Relaxed structures from a DFT study of these cases:
- Hf(NO3)4 adsorbed on Si(100)-(2×1), with one H on each dimer atom
- the reaction Hf(NO3)4 → HfN4O12* (in which the surface's Si-Si bond parts) on Si(100)-(2×1), with one H on each dimer atom
- the reaction Si-H* + Hf(NO3)4 → Si-Hf(NO3)3* + HNO3 on Si(100)-(2×1), with one H on each dimer atom
- the reaction Hf(NO3)4 → Hf(NO3)3* + NO3* (opening one of the surface's Si-Si bonds) on Si(100)-(2×1), with one H on each dimer atom

They can include metastable forms and reference structures, such as a clean host or a free molecule. Learned potentials proposed many of the starting structures, and made any amorphous part.

A slab (H24HfN4O12Si56), relaxed in r2SCAN+rVV10 with the first 32 atoms held:
97
Lattice="10.8715 0 0 0 10.8715 0 0 0 32.5" pbc="T T F"
H 0.806 0.806 6.006
H 6.239 0.804 6
H 1.912 1.912 6.006
H 7.35 1.914 6
H 3.524 3.524 6.006
H 8.957 3.522 6
H 4.63 4.63 6.006
H 10.068 4.632 6
H 0.804 6.239 6
H 6.242 6.242 6.006
H 7.348 7.348 6.006
H 1.914 7.35 6
H 3.522 8.957 6
H 8.959 8.959 6.006
H 4.632 10.068 6
H 10.066 10.066 6.006
Si 0 0 6.928
Si 5.436 0 6.928
Si 2.718 2.718 6.928
Si 8.154 2.718 6.928
Si 0 5.436 6.928
Si 5.436 5.436 6.928
Si 2.718 8.154 6.928
Si 8.154 8.154 6.928
Si 4.077 1.359 8.287
Si 9.513 1.359 8.287
Si 1.359 4.077 8.287
Si 6.795 4.077 8.287
Si 4.077 6.795 8.287
Si 9.513 6.795 8.287
Si 1.359 9.513 8.287
Si 6.795 9.513 8.287
Si 8.132 0.022 9.647
Si 5.46 2.694 9.645
Si 10.848 2.742 9.643
Si 8.177 5.413 9.641
Si 2.694 5.46 9.644
Si 0.023 8.132 9.644
Si 5.414 8.177 9.644
Si 2.742 10.849 9.641
Si 1.355 1.353 10.913
Si 4.076 4.077 10.918
Si 6.803 6.799 10.916
Si 9.514 9.511 10.923
Si 6.795 1.358 11.088
Si 9.508 4.077 11.082
Si 1.358 6.797 11.085
Si 4.078 9.516 11.081
Si 2.719 2.706 12.226
Si 5.446 5.435 12.226
Si 8.161 8.15 12.243
Si 0.002 10.87 12.239
Si 8.156 2.716 12.487
Si 10.858 5.446 12.481
Si 2.71 8.168 12.481
Si 5.437 10.867 12.489
Si 9.59 1.28 13.73
Si 3.993 1.424 13.729
Si 1.399 3.979 13.699
Si 6.727 4.159 13.725
Si 4.175 6.755 13.703
Si 9.435 6.869 13.75
Si 6.874 9.432 13.73
Si 1.284 9.597 13.739
Si 3.253 4.9 14.787
Si 4.949 3.204 14.937
Si 2.213 0.507 14.972
Si 0.504 2.203 14.963
Si 7.649 5.933 14.971
Si 5.957 7.645 14.963
Si 10.368 8.666 14.958
Si 8.659 10.365 14.954
H 2.777 5.373 16.148
H 0.097 2.605 16.339
H 5.293 2.86 16.344
H 5.574 8.047 16.345
H 8.271 10.746 16.345
H 2.598 0.128 16.359
H 8.013 5.536 16.357
H 10.756 8.316 16.354
O 2.789 7.51 17.234
O 0.665 5.488 17.269
O 2.676 3.379 17.582
O 4.809 5.44 17.563
Hf 2.686 5.512 18.172
N 0.121 6.183 18.221
O 9.838 6.459 18.253
N 3.359 8.076 18.253
O 3.672 9.221 18.276
N 1.971 2.988 18.601
N 5.218 4.881 18.662
O 1.653 1.859 18.78
O 6.352 4.6 18.869
O 0.974 6.548 19.114
O 3.561 7.254 19.224
O 1.65 3.963 19.377
O 4.253 4.658 19.485

A slab (H24HfN4O12Si56), relaxed in r2SCAN+rVV10 with the first 32 atoms held:
97
Lattice="10.8715 0 0 0 10.8715 0 0 0 32.5" pbc="T T F"
H 0.806 0.806 6.006
H 6.239 0.804 6
H 1.912 1.912 6.006
H 7.35 1.914 6
H 3.524 3.524 6.006
H 8.957 3.522 6
H 4.63 4.63 6.006
H 10.068 4.632 6
H 0.804 6.239 6
H 6.242 6.242 6.006
H 7.348 7.348 6.006
H 1.914 7.35 6
H 3.522 8.957 6
H 8.959 8.959 6.006
H 4.632 10.068 6
H 10.066 10.066 6.006
Si 0 0 6.928
Si 5.436 0 6.928
Si 2.718 2.718 6.928
Si 8.154 2.718 6.928
Si 0 5.436 6.928
Si 5.436 5.436 6.928
Si 2.718 8.154 6.928
Si 8.154 8.154 6.928
Si 4.077 1.359 8.287
Si 9.513 1.359 8.287
Si 1.359 4.077 8.287
Si 6.795 4.077 8.287
Si 4.077 6.795 8.287
Si 9.513 6.795 8.287
Si 1.359 9.513 8.287
Si 6.795 9.513 8.287
Si 8.133 0.022 9.642
Si 5.462 2.694 9.646
Si 10.868 2.734 9.642
Si 8.153 5.422 9.641
Si 2.693 5.462 9.648
Si 0.026 8.13 9.643
Si 5.42 8.158 9.644
Si 2.734 10.866 9.643
Si 4.081 4.079 10.92
Si 9.517 9.512 10.915
Si 1.385 1.383 10.96
Si 9.51 4.08 11.03
Si 6.766 6.769 10.966
Si 4.072 9.508 11.04
Si 6.799 1.357 11.083
Si 1.359 6.799 11.091
Si 0.007 0.004 12.235
Si 8.155 8.148 12.228
Si 2.757 2.76 12.294
Si 5.386 5.403 12.312
Si 8.195 2.723 12.447
Si 10.833 5.425 12.444
Si 5.433 10.835 12.447
Si 2.734 8.18 12.465
Si 9.595 1.282 13.724
Si 4.011 1.374 13.723
Si 1.383 4.021 13.717
Si 6.79 4.151 13.721
Si 9.435 6.871 13.719
Si 6.873 9.428 13.71
Si 1.285 9.593 13.722
Si 4.124 6.756 13.768
Si 10.364 8.663 14.939
Si 8.66 10.359 14.931
Si 2.205 0.497 14.974
Si 0.504 2.214 14.957
Si 5.62 2.55 14.958
Si 2.457 5.649 15.023
Si 7.662 5.956 14.976
Si 5.952 7.661 14.965
H 1.413 6.709 15.175
H 6.577 1.568 15.538
H 0.121 2.591 16.35
H 5.619 8.101 16.346
H 10.724 8.302 16.34
H 8.284 10.731 16.326
H 2.573 0.1 16.362
O 4.967 3.364 16.358
H 8.06 5.57 16.358
O 2.865 5.122 16.509
N 4.29 2.578 17.22
O 3.192 7.607 17.529
O 5.456 5.909 17.947
O 3.789 3.211 18.109
Hf 3.337 5.56 18.342
O 1.207 6.123 18.699
N 3.409 8.197 18.658
O 3.441 9.378 18.791
N 5.891 5.376 19.057
O 7.045 5.315 19.333
N 1.036 5.217 19.596
O 3.592 7.357 19.62
O 2.116 4.515 19.796
O 4.942 4.93 19.792
O 0.019 5.027 20.174

A slab (H24HfN4O12Si56), relaxed in r2SCAN+rVV10 with the first 32 atoms held:
97
Lattice="10.8715 0 0 0 10.8715 0 0 0 32.5" pbc="T T F"
H 0.806 0.806 6.006
H 6.239 0.804 6
H 1.912 1.912 6.006
H 7.35 1.914 6
H 3.524 3.524 6.006
H 8.957 3.522 6
H 4.63 4.63 6.006
H 10.068 4.632 6
H 0.804 6.239 6
H 6.242 6.242 6.006
H 7.348 7.348 6.006
H 1.914 7.35 6
H 3.522 8.957 6
H 8.959 8.959 6.006
H 4.632 10.068 6
H 10.066 10.066 6.006
Si 0 0 6.928
Si 5.436 0 6.928
Si 2.718 2.718 6.928
Si 8.154 2.718 6.928
Si 0 5.436 6.928
Si 5.436 5.436 6.928
Si 2.718 8.154 6.928
Si 8.154 8.154 6.928
Si 4.077 1.359 8.287
Si 9.513 1.359 8.287
Si 1.359 4.077 8.287
Si 6.795 4.077 8.287
Si 4.077 6.795 8.287
Si 9.513 6.795 8.287
Si 1.359 9.513 8.287
Si 6.795 9.513 8.287
Si 8.131 0.021 9.644
Si 5.459 2.695 9.644
Si 10.849 2.744 9.642
Si 8.178 5.414 9.645
Si 2.692 5.459 9.642
Si 0.023 8.13 9.645
Si 5.415 8.177 9.644
Si 2.741 10.849 9.644
Si 1.36 1.364 10.915
Si 4.072 4.076 10.914
Si 6.798 6.796 10.921
Si 9.511 9.51 10.921
Si 6.796 1.357 11.082
Si 9.517 4.081 11.085
Si 1.356 6.792 11.086
Si 4.078 9.51 11.082
Si 10.87 0.007 12.226
Si 2.717 2.719 12.237
Si 5.428 5.438 12.224
Si 8.158 8.15 12.247
Si 8.158 2.719 12.477
Si 0.003 5.435 12.499
Si 2.718 8.15 12.481
Si 5.437 10.869 12.481
Si 9.591 1.288 13.723
Si 4.004 1.431 13.722
Si 1.44 3.997 13.74
Si 6.714 4.15 13.702
Si 4.15 6.716 13.726
Si 6.868 9.438 13.729
Si 1.286 9.595 13.707
Si 9.44 6.867 13.752
Si 2.217 0.498 14.939
Si 0.515 2.199 14.949
Si 4.941 3.217 14.935
Si 3.242 4.918 14.948
Si 7.62 5.939 14.928
Si 5.932 7.651 14.945
Si 10.363 8.69 14.928
Si 8.653 10.379 14.942
H 2.59 0.11 16.332
H 0.146 2.552 16.35
H 5.331 2.844 16.328
H 7.933 5.524 16.321
H 5.559 8.015 16.345
H 10.765 8.385 16.327
H 8.29 10.753 16.342
H 2.898 5.279 16.351
O 0.837 6.343 17.684
O 9.811 4.513 17.796
O 2.322 7.948 17.775
O 8.934 7.343 17.93
O 8.134 3.131 18.041
N 1.395 7.373 18.233
N 8.778 4.048 18.419
O 7.564 8.828 18.779
N 8.38 7.983 18.918
Hf 10.193 6.106 19.224
O 0.808 7.709 19.344
O 8.526 4.715 19.507
O 0.74 4.666 20.059
O 8.828 7.584 20.065
N 0.492 4.994 21.293
O 10.474 5.933 21.373
O 1.016 4.497 22.227

A slab (H24HfN4O12Si56), relaxed in r2SCAN+rVV10 with the first 32 atoms held:
97
Lattice="10.8715 0 0 0 10.8715 0 0 0 32.5" pbc="T T F"
H 0.806 0.806 6.006
H 6.239 0.804 6
H 1.912 1.912 6.006
H 7.35 1.914 6
H 3.524 3.524 6.006
H 8.957 3.522 6
H 4.63 4.63 6.006
H 10.068 4.632 6
H 0.804 6.239 6
H 6.242 6.242 6.006
H 7.348 7.348 6.006
H 1.914 7.35 6
H 3.522 8.957 6
H 8.959 8.959 6.006
H 4.632 10.068 6
H 10.066 10.066 6.006
Si 0 0 6.928
Si 5.436 0 6.928
Si 2.718 2.718 6.928
Si 8.154 2.718 6.928
Si 0 5.436 6.928
Si 5.436 5.436 6.928
Si 2.718 8.154 6.928
Si 8.154 8.154 6.928
Si 4.077 1.359 8.287
Si 9.513 1.359 8.287
Si 1.359 4.077 8.287
Si 6.795 4.077 8.287
Si 4.077 6.795 8.287
Si 9.513 6.795 8.287
Si 1.359 9.513 8.287
Si 6.795 9.513 8.287
Si 2.73 0.001 9.643
Si 8.136 0.023 9.641
Si 5.463 2.693 9.645
Si 8.163 5.416 9.646
Si 2.692 5.46 9.644
Si 0.023 8.132 9.641
Si 5.422 8.153 9.636
Si 10.858 2.738 9.655
Si 4.076 4.077 10.915
Si 9.52 9.517 10.916
Si 1.383 1.391 10.968
Si 6.781 6.776 10.953
Si 4.074 9.504 11.022
Si 6.804 1.359 11.081
Si 9.495 4.071 11.069
Si 1.35 6.792 11.082
Si 0.001 0.012 12.241
Si 8.169 8.145 12.23
Si 2.779 2.748 12.306
Si 5.401 5.406 12.278
Si 2.707 8.197 12.438
Si 5.456 10.806 12.414
Si 8.153 2.725 12.497
Si 10.841 5.429 12.465
Si 4.055 1.318 13.685
Si 9.603 1.297 13.741
Si 1.398 4.02 13.741
Si 4.164 6.815 13.693
Si 9.427 6.862 13.735
Si 6.892 9.432 13.705
Si 1.275 9.593 13.728
Si 6.713 4.151 13.767
Si 2.234 0.489 14.947
Si 10.36 8.657 14.947
Si 8.664 10.371 14.942
Si 0.531 2.203 14.978
Si 5.311 2.747 15.046
Si 2.648 5.586 14.962
Si 7.638 5.955 14.976
Si 5.957 7.681 14.961
O 3.85 3.344 15.682
H 1.818 6.474 15.82
H 6.109 2.103 16.126
H 2.618 0.108 16.336
N 3.66 4.657 16.287
H 5.564 8.117 16.325
H 10.738 8.29 16.342
H 8.267 10.735 16.333
H 0.159 2.566 16.374
H 8.029 5.579 16.361
O 4.873 5.201 16.606
O 2.972 4.481 17.443
O 3.603 7.449 18.032
O 6.313 6.481 18.444
Hf 4.372 5.482 18.661
N 2.569 7.406 18.821
O 1.731 8.246 18.843
O 5.645 3.747 19.088
O 2.557 6.352 19.558
N 6.38 6.867 19.68
N 4.84 3.255 19.981
O 7.286 7.489 20.124
O 3.805 4.004 20.171
O 5.348 6.499 20.367
O 5.034 2.233 20.548

A slab (H24HfN4O12Si56), relaxed in r2SCAN+rVV10 with the first 32 atoms held:
97
Lattice="10.8715 0 0 0 10.8715 0 0 0 32.5" pbc="T T F"
H 0.806 0.806 6.006
H 6.239 0.804 6
H 1.912 1.912 6.006
H 7.35 1.914 6
H 3.524 3.524 6.006
H 8.957 3.522 6
H 4.63 4.63 6.006
H 10.068 4.632 6
H 0.804 6.239 6
H 6.242 6.242 6.006
H 7.348 7.348 6.006
H 1.914 7.35 6
H 3.522 8.957 6
H 8.959 8.959 6.006
H 4.632 10.068 6
H 10.066 10.066 6.006
Si 0 0 6.928
Si 5.436 0 6.928
Si 2.718 2.718 6.928
Si 8.154 2.718 6.928
Si 0 5.436 6.928
Si 5.436 5.436 6.928
Si 2.718 8.154 6.928
Si 8.154 8.154 6.928
Si 4.077 1.359 8.287
Si 9.513 1.359 8.287
Si 1.359 4.077 8.287
Si 6.795 4.077 8.287
Si 4.077 6.795 8.287
Si 9.513 6.795 8.287
Si 1.359 9.513 8.287
Si 6.795 9.513 8.287
Si 8.132 0.021 9.643
Si 5.458 2.696 9.643
Si 10.849 2.744 9.643
Si 8.179 5.414 9.645
Si 2.692 5.459 9.643
Si 0.022 8.129 9.645
Si 5.415 8.176 9.643
Si 2.74 10.849 9.644
Si 1.36 1.364 10.916
Si 4.072 4.076 10.916
Si 6.798 6.796 10.921
Si 9.512 9.509 10.921
Si 6.799 1.362 11.08
Si 9.519 4.083 11.087
Si 1.353 6.788 11.087
Si 4.075 9.508 11.08
Si 10.87 0.006 12.227
Si 2.716 2.72 12.239
Si 5.43 5.438 12.227
Si 8.158 8.149 12.246
Si 5.437 -0.001 12.47
Si 8.162 2.723 12.479
Si 0.002 5.434 12.508
Si 2.713 8.146 12.478
Si 9.592 1.29 13.724
Si 4.009 1.428 13.714
Si 6.718 4.153 13.708
Si 4.145 6.715 13.723
Si 6.864 9.444 13.718
Si 1.283 9.589 13.707
Si 1.441 3.995 13.751
Si 9.437 6.871 13.759
Si 2.229 0.486 14.93
Si 0.528 2.181 14.947
Si 4.949 3.208 14.932
Si 3.254 4.91 14.948
Si 7.606 5.956 14.931
Si 5.921 7.665 14.935
Si 10.353 8.7 14.931
Si 8.644 10.385 14.936
H 2.603 0.102 16.324
H 5.333 2.834 16.325
H 7.889 5.581 16.341
H 5.552 8.032 16.335
H 10.731 8.414 16.34
H 8.276 10.754 16.336
H 0.183 2.497 16.361
H 2.934 5.258 16.36
O 9.945 4.533 17.407
O 0.925 6.392 17.443
O 8.359 3.037 17.573
O 2.397 7.994 17.659
N 9.005 3.911 18.041
N 1.523 7.33 18.101
O 9.052 7.254 18.08
Hf 10.436 5.865 19.051
O 8.851 4.366 19.25
N 8.572 7.708 19.2
O 1.042 7.462 19.303
O 7.733 8.538 19.267
O 1.078 4.353 19.503
O 9.122 7.144 20.228
N 0.94 4.466 20.792
O 0.047 5.349 21.107
O 1.557 3.837 21.579

A slab (H24HfN4O12Si56), relaxed in r2SCAN+rVV10 with the first 32 atoms held:
97
Lattice="10.8715 0 0 0 10.8715 0 0 0 32.5" pbc="T T F"
H 0.806 0.806 6.006
H 6.239 0.804 6
H 1.912 1.912 6.006
H 7.35 1.914 6
H 3.524 3.524 6.006
H 8.957 3.522 6
H 4.63 4.63 6.006
H 10.068 4.632 6
H 0.804 6.239 6
H 6.242 6.242 6.006
H 7.348 7.348 6.006
H 1.914 7.35 6
H 3.522 8.957 6
H 8.959 8.959 6.006
H 4.632 10.068 6
H 10.066 10.066 6.006
Si 0 0 6.928
Si 5.436 0 6.928
Si 2.718 2.718 6.928
Si 8.154 2.718 6.928
Si 0 5.436 6.928
Si 5.436 5.436 6.928
Si 2.718 8.154 6.928
Si 8.154 8.154 6.928
Si 4.077 1.359 8.287
Si 9.513 1.359 8.287
Si 1.359 4.077 8.287
Si 6.795 4.077 8.287
Si 4.077 6.795 8.287
Si 9.513 6.795 8.287
Si 1.359 9.513 8.287
Si 6.795 9.513 8.287
Si 8.13 0.023 9.642
Si 5.457 2.695 9.645
Si 10.86 2.737 9.644
Si 8.169 5.416 9.644
Si 2.695 5.459 9.646
Si 0.023 8.13 9.641
Si 5.416 8.169 9.645
Si 2.739 10.859 9.643
Si 1.375 1.371 10.94
Si 4.074 4.075 10.923
Si 6.781 6.781 10.938
Si 9.511 9.509 10.912
Si 6.793 1.357 11.082
Si 9.516 4.078 11.063
Si 1.358 6.797 11.083
Si 4.078 9.518 11.066
Si 8.151 8.152 12.232
Si 0.002 10.867 12.224
Si 2.738 2.733 12.276
Si 5.417 5.415 12.266
Si 8.173 2.715 12.46
Si 10.857 5.438 12.471
Si 2.714 8.178 12.465
Si 5.435 10.859 12.477
Si 9.591 1.275 13.707
Si 4.015 1.408 13.746
Si 1.398 4.008 13.732
Si 6.757 4.136 13.718
Si 4.14 6.76 13.715
Si 9.434 6.874 13.724
Si 6.873 9.432 13.726
Si 1.28 9.597 13.725
Si 0.486 2.204 14.949
Si 7.65 5.942 14.945
Si 10.367 8.661 14.943
Si 8.662 10.366 14.939
Si 2.201 0.508 14.962
Si 5.188 2.989 15.041
Si 2.99 5.175 15.011
Si 5.945 7.646 14.95
O 4.117 4.122 15.61
H 5.831 2.364 16.229
H 2.334 5.812 16.187
H 0.047 2.563 16.328
H 8.03 5.567 16.34
H 5.568 8.022 16.345
H 10.747 8.28 16.336
H 8.287 10.754 16.331
H 2.562 0.112 16.354
O 2.183 3.43 17.806
N 3.29 2.798 17.894
O 2.803 7.86 18.006
N 2.67 6.807 18.524
O 1.523 6.27 18.797
O 3.921 3.14 18.936
O 3.663 6.045 18.884
Hf 2.378 4.495 19.718
O 0.237 4.116 19.807
N 0.362 2.953 20.36
O 10.326 2.241 20.619
O 1.606 2.654 20.595
O 3.828 4.421 21.343
O 2.024 5.564 21.594
N 3.141 5.176 22.138
O 3.483 5.48 23.227

A slab (H23HfN3O9Si56), relaxed in r2SCAN+rVV10 with the first 32 atoms held:
92
Lattice="10.8715 0 0 0 10.8715 0 0 0 32.5" pbc="T T F"
H 0.806 0.806 6.006
H 6.239 0.804 6
H 1.912 1.912 6.006
H 7.35 1.914 6
H 3.524 3.524 6.006
H 8.957 3.522 6
H 4.63 4.63 6.006
H 10.068 4.632 6
H 0.804 6.239 6
H 6.242 6.242 6.006
H 7.348 7.348 6.006
H 1.914 7.35 6
H 3.522 8.957 6
H 8.959 8.959 6.006
H 4.632 10.068 6
H 10.066 10.066 6.006
Si 0 0 6.928
Si 5.436 0 6.928
Si 2.718 2.718 6.928
Si 8.154 2.718 6.928
Si 0 5.436 6.928
Si 5.436 5.436 6.928
Si 2.718 8.154 6.928
Si 8.154 8.154 6.928
Si 4.077 1.359 8.287
Si 9.513 1.359 8.287
Si 1.359 4.077 8.287
Si 6.795 4.077 8.287
Si 4.077 6.795 8.287
Si 9.513 6.795 8.287
Si 1.359 9.513 8.287
Si 6.795 9.513 8.287
Si 8.13 0.027 9.643
Si 5.458 2.696 9.644
Si 10.848 2.742 9.643
Si 8.179 5.411 9.644
Si 2.693 5.459 9.643
Si 0.024 8.131 9.644
Si 5.415 8.175 9.642
Si 2.74 10.849 9.645
Si 1.357 1.362 10.917
Si 4.073 4.075 10.917
Si 6.794 6.79 10.916
Si 9.514 9.517 10.914
Si 6.798 1.365 11.087
Si 9.514 4.076 11.088
Si 1.357 6.792 11.086
Si 4.078 9.51 11.081
Si 10.869 0.007 12.233
Si 2.713 2.721 12.236
Si 5.437 5.428 12.233
Si 8.155 8.153 12.222
Si 5.436 0 12.477
Si 8.156 2.723 12.496
Si 0.002 5.43 12.494
Si 2.722 8.148 12.482
Si 9.589 1.285 13.736
Si 4.004 1.436 13.716
Si 1.437 3.998 13.743
Si 6.723 4.165 13.733
Si 4.153 6.705 13.724
Si 9.431 6.873 13.716
Si 6.876 9.436 13.711
Si 1.291 9.593 13.712
Si 2.222 0.501 14.94
Si 4.937 3.215 14.944
Si 5.951 7.643 14.922
Si 10.366 8.671 14.917
Si 8.656 10.361 14.938
Si 0.516 2.197 14.954
Si 3.234 4.919 14.959
Si 7.669 5.936 14.987
H 2.603 0.115 16.331
H 5.299 2.801 16.331
H 5.549 8.044 16.307
H 10.75 8.322 16.317
H 8.27 10.705 16.335
H 0.159 2.551 16.36
H 2.869 5.302 16.354
O 8.212 3.297 16.867
O 10.374 5.187 17.186
Hf 8.205 5.41 17.567
O 6.068 4.996 17.903
N 10.677 6.221 17.893
N 8.472 2.823 18.036
O 0.907 6.59 18.109
O 8.64 1.678 18.282
O 9.611 6.828 18.351
N 5.859 6.132 18.481
O 6.955 6.836 18.579
O 8.54 3.767 18.937
O 4.806 6.504 18.865

A slab (H24HfN4O12Si56), relaxed in r2SCAN+rVV10 with the first 32 atoms held:
97
Lattice="10.8715 0 0 0 10.8715 0 0 0 32.5" pbc="T T F"
H 0.806 0.806 6.006
H 6.239 0.804 6
H 1.912 1.912 6.006
H 7.35 1.914 6
H 3.524 3.524 6.006
H 8.957 3.522 6
H 4.63 4.63 6.006
H 10.068 4.632 6
H 0.804 6.239 6
H 6.242 6.242 6.006
H 7.348 7.348 6.006
H 1.914 7.35 6
H 3.522 8.957 6
H 8.959 8.959 6.006
H 4.632 10.068 6
H 10.066 10.066 6.006
Si 0 0 6.928
Si 5.436 0 6.928
Si 2.718 2.718 6.928
Si 8.154 2.718 6.928
Si 0 5.436 6.928
Si 5.436 5.436 6.928
Si 2.718 8.154 6.928
Si 8.154 8.154 6.928
Si 4.077 1.359 8.287
Si 9.513 1.359 8.287
Si 1.359 4.077 8.287
Si 6.795 4.077 8.287
Si 4.077 6.795 8.287
Si 9.513 6.795 8.287
Si 1.359 9.513 8.287
Si 6.795 9.513 8.287
Si 8.131 0.025 9.638
Si 5.449 2.703 9.649
Si 10.866 2.731 9.633
Si 8.151 5.428 9.616
Si 2.7 5.457 9.646
Si 0.043 8.117 9.645
Si 5.403 8.18 9.649
Si 2.741 10.849 9.674
Si 4.089 4.106 10.942
Si 6.79 6.803 10.916
Si 9.537 9.518 10.89
Si 1.381 1.396 10.965
Si 9.475 4.062 10.993
Si 6.779 1.354 11.072
Si 1.373 6.772 11.106
Si 4.054 9.471 11.126
Si 8.154 8.188 12.195
Si 0.037 10.842 12.226
Si 2.735 2.796 12.315
Si 5.477 5.429 12.264
Si 8.188 2.703 12.426
Si 10.763 5.432 12.392
Si 5.402 0.017 12.476
Si 2.737 8.067 12.587
Si 9.571 1.233 13.668
Si 1.145 3.909 13.677
Si 6.818 4.14 13.69
Si 9.421 6.903 13.683
Si 6.881 9.484 13.673
Si 4 1.459 13.766
Si 4.285 6.677 13.847
Si 1.296 9.565 13.755
O 1.88 5.006 14.813
Si 7.693 5.954 14.935
Si 6.062 7.71 14.923
Si 10.321 8.694 14.935
Si 8.626 10.384 14.913
Si 2.216 0.487 14.972
Si 0.433 2.092 14.962
Si 5.173 3.097 14.979
Si 4.008 5.084 15.612
N 1.02 5.674 15.814
O 10.817 5.182 15.989
H 5.799 2.5 16.196
H 0.04 2.496 16.339
H 8.087 5.588 16.324
O 1.552 6.62 16.301
H 5.699 8.115 16.31
H 10.606 8.333 16.349
H 8.243 10.788 16.296
H 2.585 0.124 16.37
H 5.394 5.433 16.477
Hf 4.278 5.074 18.187
O 3.792 7.222 18.198
O 4.083 2.885 18.419
O 2.118 4.845 18.473
N 5.329 2.715 18.728
O 5.989 3.83 18.731
N 4.912 7.569 18.75
O 5.814 1.661 18.965
O 5.692 6.559 18.956
O 5.191 8.688 19.026
N 2.172 4.947 19.765
O 3.383 5.14 20.189
O 1.227 4.875 20.475

A slab (H24HfN4O12Si56), relaxed in r2SCAN+rVV10 with the first 32 atoms held:
97
Lattice="10.8715 0 0 0 10.8715 0 0 0 32.5" pbc="T T F"
H 0.806 0.806 6.005
H 6.239 0.804 6
H 1.912 1.912 6.005
H 7.35 1.914 6
H 3.524 3.524 6.005
H 8.957 3.522 6
H 4.63 4.63 6.005
H 10.068 4.632 6
H 0.804 6.239 6
H 6.242 6.242 6.005
H 7.348 7.348 6.005
H 1.914 7.35 6
H 3.522 8.957 6
H 8.959 8.959 6.005
H 4.632 10.068 6
H 10.066 10.066 6.005
Si 0 0 6.928
Si 5.436 0 6.928
Si 2.718 2.718 6.928
Si 8.154 2.718 6.928
Si 0 5.436 6.928
Si 5.436 5.436 6.928
Si 2.718 8.154 6.928
Si 8.154 8.154 6.928
Si 4.077 1.359 8.287
Si 9.513 1.359 8.287
Si 1.359 4.077 8.287
Si 6.795 4.077 8.287
Si 4.077 6.795 8.287
Si 9.513 6.795 8.287
Si 1.359 9.513 8.287
Si 6.795 9.513 8.287
Si 2.731 0.003 9.643
Si 8.135 0.02 9.638
Si 5.458 2.697 9.646
Si 10.864 2.736 9.646
Si 8.155 5.42 9.646
Si 2.692 5.46 9.647
Si 0.032 8.121 9.643
Si 5.42 8.158 9.639
Si 4.076 4.08 10.924
Si 9.518 9.505 10.904
Si 1.384 1.393 10.968
Si 9.516 4.085 11.045
Si 6.763 6.77 10.963
Si 4.067 9.506 11.028
Si 6.801 1.359 11.073
Si 1.36 6.787 11.098
Si 8.163 8.14 12.222
Si 0.002 10.869 12.22
Si 2.75 2.778 12.316
Si 5.372 5.418 12.31
Si 8.187 2.721 12.45
Si 5.447 10.82 12.421
Si 10.856 5.407 12.475
Si 2.741 8.173 12.456
Si 4.011 1.341 13.686
Si 9.599 1.279 13.71
Si 6.775 4.163 13.715
Si 9.435 6.856 13.719
Si 6.882 9.426 13.697
Si 1.278 9.573 13.698
Si 1.42 4.048 13.795
Si 4.106 6.76 13.778
Si 2.201 0.473 14.934
Si 0.51 2.193 14.948
Si 5.566 2.571 14.927
Si 10.357 8.658 14.925
Si 8.66 10.364 14.922
Si 7.649 5.963 14.977
Si 5.946 7.674 14.95
Si 2.533 5.648 15.141
H 1.439 6.698 15.074
H 6.49 1.711 15.711
O 4.672 3.487 16.161
H 2.585 0.078 16.316
H 5.633 8.137 16.33
H 10.707 8.298 16.33
H 8.278 10.736 16.316
H 0.108 2.47 16.355
H 8.038 5.574 16.363
N 4.146 2.846 17.205
O 4.399 1.697 17.41
O 0.804 4.701 17.532
O 4.934 5.821 17.521
O 3.114 7.826 17.508
O 3.383 3.533 17.919
Hf 2.731 5.688 17.891
N 2.038 8.232 18.104
O 1.738 9.371 18.234
O 1.328 7.243 18.536
N 0.625 4.358 18.773
N 5.205 6.081 18.753
O 10.544 3.77 19.161
O 6.283 6.365 19.155
O 1.61 4.726 19.522
O 4.15 5.996 19.513
